Relaxed structures from a DFT study of the etch step (*Ge)2Si(OH)2 + H2O(g) + H2O(g) → (*Ge)Si(OH)3 + *GeH + H2O(g) (H2O breaking the Si-Ge back bond, with a second H2O as the proton's relay; once the site has reacted with 1 H2O) on Si0.5Ge0.5(100)-(2×1), with one H on each dimer atom

They can include metastable forms, forms that only their symmetry keeps from distorting, and reference structures, such as a clean host or a free molecule. Many lattices were held, and may come from another functional. Learned potentials proposed many of the starting structures, and made any amorphous part.

A slab (28 Ge, 28 H, 3 O and 28 Si atoms), relaxed in r2SCAN+rVV10 with the first 32 atoms held:
87
Lattice="11.0667 0 0 0 11.0667 0 0 0 27.5" pbc="T T F"
H 3.598 0.842 6.015
H 9.121 0.841 6.005
H 4.704 1.916 6.021
H 10.257 1.954 6.036
H 0.807 3.582 6.037
H 6.372 3.599 6.017
H 1.93 4.685 6.029
H 7.483 4.721 6.046
H 9.133 6.326 6.044
H 3.584 6.371 6
H 4.724 7.489 6.036
H 10.237 7.505 6.044
H 0.831 9.102 6.049
H 6.342 9.119 6.042
H 1.928 10.234 6.017
H 7.467 10.225 6.018
Ge 2.767 0 6.959
Ge 8.3 0 6.959
Si 0 2.767 6.959
Ge 5.533 2.767 6.959
Ge 2.767 5.533 6.959
Si 8.3 5.533 6.959
Si 0 8.3 6.959
Si 5.533 8.3 6.959
Si 1.383 1.383 8.343
Ge 6.917 1.383 8.343
Si 4.15 4.15 8.343
Ge 9.683 4.15 8.343
Si 1.383 6.917 8.343
Si 6.917 6.917 8.343
Ge 4.15 9.683 8.343
Ge 9.683 9.683 8.343
Si 2.721 2.817 9.672
Si 0.058 5.512 9.707
Ge 5.532 5.533 9.706
Ge 2.73 8.286 9.749
Si 8.264 8.306 9.692
Si 5.55 11.048 9.715
Ge 0.013 0.014 9.786
Ge 8.332 2.75 9.788
Ge 4.106 1.383 10.977
Ge 9.663 6.891 10.997
Si 1.382 4.144 11.144
Si 6.915 4.169 11.057
Si 1.359 9.635 11.148
Si 9.74 1.417 11.209
Ge 4.162 6.925 11.178
Ge 6.919 9.678 11.171
Si 8.245 5.563 12.348
Ge 5.537 2.767 12.366
Si 2.753 11.06 12.353
Ge 11.01 8.213 12.521
Ge 8.375 0.025 12.616
Si 0.047 2.777 12.573
Ge 2.771 5.515 12.606
Si 5.511 8.309 12.598
Si 1.464 1.304 13.823
Ge 9.58 4.217 13.78
Si 6.928 6.855 13.819
Si 4.126 9.824 13.801
Ge 6.874 1.465 13.935
Ge 4.241 4.083 13.947
Si 9.769 9.656 13.954
Ge 1.398 6.938 14.054
H 10.302 5.341 14.543
Si 5.052 0.463 15.094
Ge 3.304 2.16 15.124
Si 6.06 5.092 15.129
Ge 2.333 8.951 15.096
Si 0.531 10.62 15.091
Ge 7.791 3.357 15.182
Ge 8.228 8.321 15.2
H 7.241 9.246 15.947
O 0.788 4.138 15.957
Si 1.128 5.735 16.107
H 8.896 7.498 16.33
H 5.369 0.032 16.486
H 1.392 3.569 16.454
H 5.717 5.515 16.516
H 0.213 11.029 16.49
H 2.909 2.455 16.598
H 8.222 3.005 16.621
H 2.754 8.674 16.566
O 2.631 5.734 16.769
H 10.352 6.828 16.826
O 0.148 6.527 17.14
H 2.96 6.581 17.085
